Relaxed structures: Cmcm SrSn(001) on Fm-3m PbS(110)

5 cells of SrSn(001) on 6 of PbS(110), with [010] along [001]; the film is strained by −0.5% and −1.5% in the plane and +0.8% along its normal. The learned potential PET-MAD placed the film on the substrate, for up to three pairs of terminations. DFT then relaxed up to 6 Å on each side of the interface, with the rest of the substrate held and the rest of the film rigid, and the same atoms of each slab alone.

The interface (66 Pb, 66 S, 30 Sn and 30 Sr atoms), relaxed in r2SCAN+rVV10:
192
Lattice="0 11.8888 0 -12.6099 -5.9444 0 0 0 50.4" pbc="T T F"
Pb -12.608 -5.721 7.661
S -8.409 -3.06 7.736
Pb -12.608 0.223 7.661
Pb -8.405 0.223 7.661
Pb -4.202 0.223 7.661
S -8.409 2.885 7.736
S -4.206 2.885 7.736
S -0.003 2.885 7.736
Pb -8.405 6.167 7.661
Pb -4.202 6.167 7.661
S -4.206 8.829 7.736
S -0.003 8.829 7.736
S -10.508 0.034 9.511
S -6.305 0.034 9.511
S -2.101 0.034 9.511
S -10.508 5.978 9.511
S -6.305 5.978 9.511
S -2.101 5.978 9.511
Pb -10.51 -2.928 9.579
Pb -6.307 -2.928 9.579
Pb -10.51 3.016 9.579
Pb -6.307 3.016 9.579
Pb -2.104 3.016 9.579
Pb -2.104 8.96 9.579
S -12.608 -3.074 11.909
S -8.404 -3.074 11.909
Pb -8.408 0.081 11.881
Pb -4.205 0.081 11.881
Pb -0.002 0.081 11.881
S -12.608 2.871 11.909
S -8.404 2.871 11.909
S -4.201 2.871 11.909
Pb -8.408 6.025 11.881
Pb -4.205 6.025 11.881
Pb -0.002 6.025 11.881
S -4.201 8.815 11.909
Pb -10.508 -2.972 13.904
Pb -6.305 -2.972 13.904
S -10.508 0 13.904
S -6.305 0 13.904
S -2.102 0 13.904
Pb -10.508 2.972 13.904
Pb -6.305 2.972 13.904
Pb -2.102 2.972 13.904
S -10.508 5.944 13.904
S -6.305 5.944 13.904
S -2.102 5.944 13.904
Pb -2.102 8.917 13.904
S -8.407 -2.972 16.006
Pb -8.407 0 16.006
Pb -4.203 0 16.006
Pb 0 0 16.006
S -8.407 2.972 16.006
S -4.203 2.972 16.006
S 0 2.972 16.006
Pb -8.407 5.944 16.006
Pb -4.203 5.944 16.006
Pb 0 5.944 16.006
S -4.203 8.917 16.006
S 0 8.917 16.006
Pb -10.508 -2.972 18.108
Pb -6.305 -2.972 18.108
S -10.508 0 18.108
S -6.305 0 18.108
S -2.102 0 18.108
Pb -10.508 2.972 18.108
Pb -6.305 2.972 18.108
Pb -2.102 2.972 18.108
S -10.508 5.944 18.108
S -6.305 5.944 18.108
S -2.102 5.944 18.108
Pb -2.102 8.917 18.108
S -8.407 -2.972 20.209
Pb -8.407 0 20.209
Pb -4.203 0 20.209
Pb 0 0 20.209
S -8.407 2.972 20.209
S -4.203 2.972 20.209
S 0 2.972 20.209
Pb -8.407 5.944 20.209
Pb -4.203 5.944 20.209
Pb 0 5.944 20.209
S -4.203 8.917 20.209
S 0 8.917 20.209
Pb -10.508 -2.972 22.311
Pb -6.305 -2.972 22.311
S -10.508 0 22.311
S -6.305 0 22.311
S -2.102 0 22.311
Pb -10.508 2.972 22.311
Pb -6.305 2.972 22.311
Pb -2.102 2.972 22.311
S -10.508 5.944 22.311
S -6.305 5.944 22.311
S -2.102 5.944 22.311
Pb -2.102 8.917 22.311
S -8.389 2.951 24.349
S -0.015 8.896 24.349
Pb -12.606 0.036 24.373
Pb -8.408 0.036 24.376
Pb -4.181 0.016 24.388
S -4.127 2.945 24.398
Pb -4.228 5.96 24.388
S -4.278 8.887 24.393
S -12.524 -3.012 24.461
S -8.497 -3.014 24.459
Pb -12.565 5.956 24.472
Pb -8.451 5.955 24.475
S -10.51 0.003 26.433
Pb -10.508 -3.01 26.505
S -6.317 -0.025 26.475
Pb -6.306 3.008 26.523
Pb -10.505 3.078 26.534
S -2.083 5.917 26.488
Pb -2.101 8.951 26.517
S -2.144 -0.011 26.571
Pb -2.126 2.965 26.564
S -6.266 5.934 26.564
S -10.518 5.985 26.627
Pb -6.283 8.908 26.561
Pb -8.389 0.103 28.4
S -8.398 2.867 28.426
Pb -0.017 6.048 28.405
S -0.007 8.809 28.418
Pb -4.15 0.065 28.533
S -4.211 2.881 28.526
Pb -4.255 6.014 28.534
S -4.197 8.826 28.516
Pb -0.095 0.159 28.932
S -8.262 -3.041 28.95
S -0.136 2.905 28.958
Pb -8.295 6.1 28.959
Sr -5.886 -2.585 30.768
Sr -10.501 -2.544 30.822
Sr -2.521 3.356 30.779
Sr -0.407 9.338 31.148
Sr -7.998 3.383 31.163
Sn -10.509 6.006 31.343
Sn -5.682 6.014 31.347
Sn -2.726 0.066 31.352
Sn -7.985 0.119 31.512
Sn -0.454 6.076 31.514
Sr -5.375 0.708 33.437
Sr -3.062 6.643 33.438
Sn -10.518 4.117 33.532
Sn -5.476 4.101 33.477
Sn -2.966 10.04 33.465
Sn -8.017 -1.849 33.554
Sr -10.52 0.712 33.554
Sr -0.355 0.739 33.562
Sn -0.41 4.105 33.553
Sr -8.063 6.674 33.562
Sr -10.512 -2.563 35.843
Sr -5.464 -2.573 35.793
Sn -7.968 -0.058 35.819
Sn -2.926 -0.079 35.797
Sr -7.982 3.361 35.786
Sr -2.95 3.375 35.791
Sn -10.51 5.884 35.849
Sn -5.483 5.873 35.805
Sn -0.447 5.891 35.823
Sr -0.432 9.303 35.783
Sn -7.994 -1.915 38.118
Sr -10.516 0.644 38.118
Sr -5.472 0.644 38.118
Sr -0.428 0.644 38.118
Sn -10.516 4.029 38.118
Sn -5.472 4.029 38.118
Sn -0.428 4.029 38.118
Sr -7.994 6.588 38.118
Sr -2.95 6.588 38.118
Sn -2.95 9.974 38.118
Sn -7.994 -0.118 40.432
Sn -2.95 -0.118 40.432
Sn -10.516 5.827 40.432
Sn -5.472 5.827 40.432
Sn -0.428 5.827 40.432
Sr -10.513 -2.636 40.454
Sr -7.991 3.308 40.454
Sr -2.947 3.308 40.454
Sr -5.469 9.253 40.454
Sr -0.425 9.253 40.454
Sn -7.993 -1.827 42.76
Sr -10.513 0.592 42.787
Sr -5.469 0.592 42.787
Sr -0.425 0.592 42.787
Sn -10.515 4.117 42.76
Sn -5.471 4.117 42.76
Sn -0.427 4.117 42.76
Sr -7.991 6.537 42.787
Sr -2.947 6.537 42.787
Sn -2.949 10.062 42.76

The strained slab of Cmcm SrSn(001) alone (30 Sn and 30 Sr atoms), relaxed in r2SCAN+rVV10:
60
Lattice="0 11.8888 0 -12.6099 -5.9444 0 0 0 25.6" pbc="T T F"
Sr -10.51 -2.581 6.907
Sr -7.988 3.363 6.906
Sr -2.944 3.363 6.907
Sr -5.466 9.307 6.907
Sr -0.422 9.307 6.906
Sn -7.992 -0.186 6.982
Sn -2.948 -0.186 6.982
Sn -10.514 5.759 6.982
Sn -5.469 5.758 6.983
Sn -0.426 5.759 6.982
Sn -8.003 -1.853 9.327
Sr -10.52 0.657 9.277
Sr -5.476 0.657 9.277
Sr -0.432 0.657 9.277
Sn -10.525 4.091 9.327
Sn -5.481 4.091 9.327
Sn -0.437 4.091 9.327
Sr -7.998 6.602 9.277
Sr -2.954 6.602 9.277
Sn -2.959 10.036 9.327
Sr -10.512 -2.591 11.623
Sn -7.985 -0.085 11.645
Sn -2.941 -0.085 11.645
Sr -7.99 3.353 11.623
Sr -2.946 3.353 11.623
Sn -10.507 5.859 11.645
Sn -5.463 5.859 11.645
Sn -0.419 5.859 11.645
Sr -5.468 9.297 11.623
Sr -0.424 9.297 11.623
Sn -7.996 -1.922 13.939
Sr -10.518 0.637 13.939
Sr -5.474 0.637 13.939
Sr -0.43 0.637 13.939
Sn -10.518 4.022 13.939
Sn -5.474 4.022 13.939
Sn -0.43 4.022 13.939
Sr -7.996 6.581 13.939
Sr -2.952 6.581 13.939
Sn -2.952 9.967 13.939
Sr -10.515 -2.643 16.275
Sn -7.997 -0.125 16.254
Sn -2.953 -0.125 16.254
Sr -7.993 3.301 16.275
Sr -2.949 3.301 16.275
Sn -10.518 5.82 16.254
Sn -5.474 5.82 16.254
Sn -0.43 5.82 16.254
Sr -5.471 9.246 16.275
Sr -0.427 9.246 16.275
Sn -7.995 -1.834 18.581
Sr -10.516 0.585 18.608
Sr -5.472 0.585 18.608
Sr -0.428 0.585 18.608
Sn -10.517 4.111 18.581
Sn -5.473 4.111 18.581
Sn -0.429 4.111 18.581
Sr -7.994 6.53 18.608
Sr -2.95 6.53 18.608
Sn -2.951 10.055 18.581
